Relaxed structures: Pnma TiSi(210) on Cmcm ScSi(001)

2 cells of TiSi(210) on 5 of ScSi(001), with [001] along [010]; the film is strained by +2.3% and −0.9% in the plane and +0.1% along its normal. The learned potential PET-MAD placed the film on the substrate, for up to three pairs of terminations. DFT then relaxed up to 6 Å on each side of the interface, with the rest of the substrate held and the rest of the film rigid, and the same atoms of each slab alone.

The interface (35 Sc, 75 Si and 40 Ti atoms), relaxed in r2SCAN+rVV10:
150
Lattice="0 9.8849 0 -9.965 4.9425 0 0 0 38.4" pbc="T T F"
Si -7.972 5.537 7.419
Si -3.986 5.537 7.419
Si 0.001 5.537 7.419
Si -5.979 10.48 7.419
Si -1.992 10.48 7.419
Sc -5.98 3.578 7.542
Sc -1.994 3.578 7.542
Sc -7.973 8.52 7.542
Sc -3.987 8.52 7.542
Sc -0.001 8.52 7.542
Sc 0.001 1.357 9.295
Si -7.972 4.139 9.329
Si -3.986 4.139 9.329
Si 0.001 4.139 9.329
Sc -5.978 6.299 9.295
Sc -1.992 6.299 9.295
Si -5.979 9.082 9.329
Si -1.992 9.082 9.329
Sc -7.971 11.242 9.295
Sc -3.985 11.242 9.295
Sc -5.979 3.53 11.16
Sc -1.993 3.53 11.16
Si -7.972 5.711 11.161
Si -3.986 5.711 11.161
Si 0 5.711 11.161
Sc -7.972 8.473 11.16
Sc -3.986 8.473 11.16
Sc 0 8.473 11.16
Si -5.979 10.654 11.161
Si -1.993 10.654 11.161
Sc 0 1.376 12.974
Si -7.972 4.145 12.974
Si -3.986 4.145 12.974
Si 0 4.145 12.974
Sc -5.979 6.319 12.974
Sc -1.993 6.319 12.974
Si -5.979 9.088 12.974
Si -1.993 9.088 12.974
Sc -7.972 11.261 12.974
Sc -3.986 11.261 12.974
Sc -5.984 3.581 14.826
Sc -1.989 3.566 14.802
Si -7.953 5.746 14.821
Si -3.986 5.731 14.841
Sc -7.973 8.512 14.832
Sc -4.025 8.494 14.796
Si -9.958 10.691 14.81
Si -6.005 10.672 14.819
Si -2.001 10.668 14.762
Sc -9.944 13.454 14.806
Sc -0.004 1.408 16.574
Si -2.02 9.045 16.573
Si -9.962 9.083 16.629
Sc -3.979 11.278 16.589
Si -3.969 4.101 16.672
Si -7.991 4.187 16.681
Sc -1.93 6.312 16.666
Si -5.98 9.098 16.706
Sc -8.032 11.319 16.689
Sc -6.011 6.354 16.763
Si -1.984 10.604 18.291
Si -3.794 5.662 18.425
Sc -0.135 8.508 18.424
Si -6.003 10.851 18.393
Sc -1.862 3.445 18.518
Sc -6.025 3.798 18.541
Sc -3.891 8.541 18.511
Sc -8.016 8.562 18.489
Si -8.233 5.674 18.636
Si -9.962 10.542 18.663
Si -9.77 6.917 20.203
Si -4.688 10.668 20.326
Si -4.808 5.812 20.473
Ti -2.147 5.753 20.555
Ti -7.165 11.75 20.617
Si -9.709 11.883 20.595
Ti -7.145 6.827 20.724
Ti -2.152 10.658 20.736
Si -1.607 8.271 21.066
Si -6.579 9.245 21.07
Ti -9.234 9.378 21.111
Ti -9.086 14.362 21.102
Ti -4.156 3.213 21.215
Si -1.592 3.314 21.225
Si -6.511 4.27 21.217
Ti -4.219 8.201 21.34
Si -2.529 1.892 22.927
Si -7.503 5.721 22.91
Si -2.529 6.83 22.876
Ti -9.87 6.874 22.944
Si -7.525 10.653 22.871
Ti -4.872 5.664 23.041
Ti -4.908 10.607 22.981
Ti -9.9 11.815 23.086
Ti -6.903 8.14 23.526
Ti -1.913 9.348 23.523
Ti -6.911 13.059 23.544
Ti -1.931 4.433 23.554
Si -4.296 3.281 23.712
Si -9.286 9.25 23.671
Si -9.278 14.202 23.661
Si -4.286 8.233 23.755
Si -0.299 0.812 25.292
Si -0.296 5.737 25.331
Si -5.29 6.779 25.331
Si -5.286 11.719 25.312
Ti -2.665 1.928 25.46
Ti -7.649 5.676 25.457
Ti -2.665 6.87 25.46
Ti -7.649 10.618 25.457
Ti -4.684 4.386 25.962
Ti -9.663 8.136 25.962
Ti -4.684 9.329 25.962
Ti -9.663 13.078 25.962
Si -2.062 4.322 26.105
Si -7.054 8.219 26.101
Si -2.062 9.264 26.105
Si -7.054 13.162 26.101
Si -3.018 5.775 27.717
Si -7.998 6.762 27.717
Si -3.018 10.718 27.717
Si -7.998 11.705 27.717
Ti -0.413 0.707 27.891
Ti -0.413 5.649 27.891
Ti -5.396 6.887 27.89
Ti -5.396 11.829 27.89
Ti -2.407 3.213 28.411
Ti -7.39 4.38 28.409
Ti -2.407 8.155 28.411
Ti -7.39 9.322 28.409
Si -4.779 4.369 28.496
Si -9.761 8.168 28.496
Si -4.779 9.312 28.496
Si -9.761 13.111 28.496
Ti -3.091 5.684 30.214
Ti -8.072 6.854 30.213
Ti -3.091 10.627 30.214
Ti -8.072 11.797 30.213
Si -0.741 1.9 30.343
Si -5.723 5.697 30.348
Si -0.741 6.842 30.343
Si -5.723 10.639 30.348
Ti -0.097 4.42 30.65
Ti -0.097 9.363 30.65
Ti -5.079 3.177 30.651
Ti -5.079 8.12 30.651
Si -2.53 3.296 31.066
Si -7.513 4.301 31.065
Si -2.53 8.238 31.066
Si -7.513 9.243 31.065

The strained slab of Pnma TiSi(210) alone (40 Si and 40 Ti atoms), relaxed in r2SCAN+rVV10:
80
Lattice="0 9.8849 0 -9.965 4.9425 0 0 0 24" pbc="T T F"
Si -4.721 5.779 6.656
Si -9.703 6.736 6.659
Si -4.721 10.722 6.656
Si -9.703 11.678 6.659
Ti -2.17 5.63 7.041
Ti -7.15 6.89 7.042
Ti -2.17 10.572 7.041
Ti -7.15 11.832 7.042
Si -1.528 3.216 7.336
Si -6.51 4.361 7.335
Si -1.528 8.158 7.336
Si -6.51 9.303 7.335
Ti -4.152 3.212 7.489
Ti -4.152 8.154 7.489
Ti -9.135 9.303 7.492
Ti -9.135 14.246 7.492
Si -2.498 1.895 9.193
Si -7.483 5.685 9.192
Si -2.498 6.838 9.193
Si -7.483 10.627 9.192
Ti -4.862 5.675 9.306
Ti -9.844 6.849 9.311
Ti -4.862 10.617 9.306
Ti -9.844 11.792 9.311
Ti -1.891 4.411 9.8
Ti -6.871 8.111 9.799
Ti -1.891 9.354 9.8
Ti -6.871 13.053 9.799
Si -4.264 3.288 9.995
Si -4.264 8.23 9.995
Si -9.247 9.233 9.996
Si -9.247 14.175 9.996
Si -0.261 0.801 11.607
Si -0.261 5.743 11.607
Si -5.245 6.775 11.606
Si -5.245 11.718 11.606
Ti -2.622 1.921 11.748
Ti -7.607 5.668 11.745
Ti -2.622 6.863 11.748
Ti -7.607 10.611 11.745
Ti -4.641 4.379 12.25
Ti -4.641 9.321 12.25
Ti -9.62 8.129 12.25
Ti -9.62 13.071 12.25
Si -2.019 4.314 12.393
Si -7.012 8.212 12.389
Si -2.019 9.257 12.393
Si -7.012 13.154 12.389
Si -2.975 5.768 14.005
Si -7.955 6.755 14.005
Si -2.975 10.71 14.005
Si -7.955 11.697 14.005
Ti -0.37 0.699 14.178
Ti -0.37 5.642 14.178
Ti -5.353 6.88 14.178
Ti -5.353 11.822 14.178
Ti -2.365 3.205 14.698
Ti -7.347 4.373 14.697
Ti -2.365 8.148 14.698
Ti -7.347 9.315 14.697
Si -4.736 4.362 14.783
Si -9.718 8.161 14.784
Si -4.736 9.305 14.783
Si -9.718 13.103 14.784
Ti -3.048 5.677 16.502
Ti -8.03 6.847 16.501
Ti -3.048 10.619 16.502
Ti -8.03 11.79 16.501
Si -0.698 1.893 16.631
Si -5.681 5.689 16.635
Si -0.698 6.835 16.631
Si -5.681 10.632 16.635
Ti -5.036 3.17 16.939
Ti -0.054 4.413 16.938
Ti -5.036 8.113 16.939
Ti -0.054 9.355 16.938
Si -2.487 3.289 17.354
Si -7.47 4.293 17.353
Si -2.487 8.231 17.354
Si -7.47 9.236 17.353
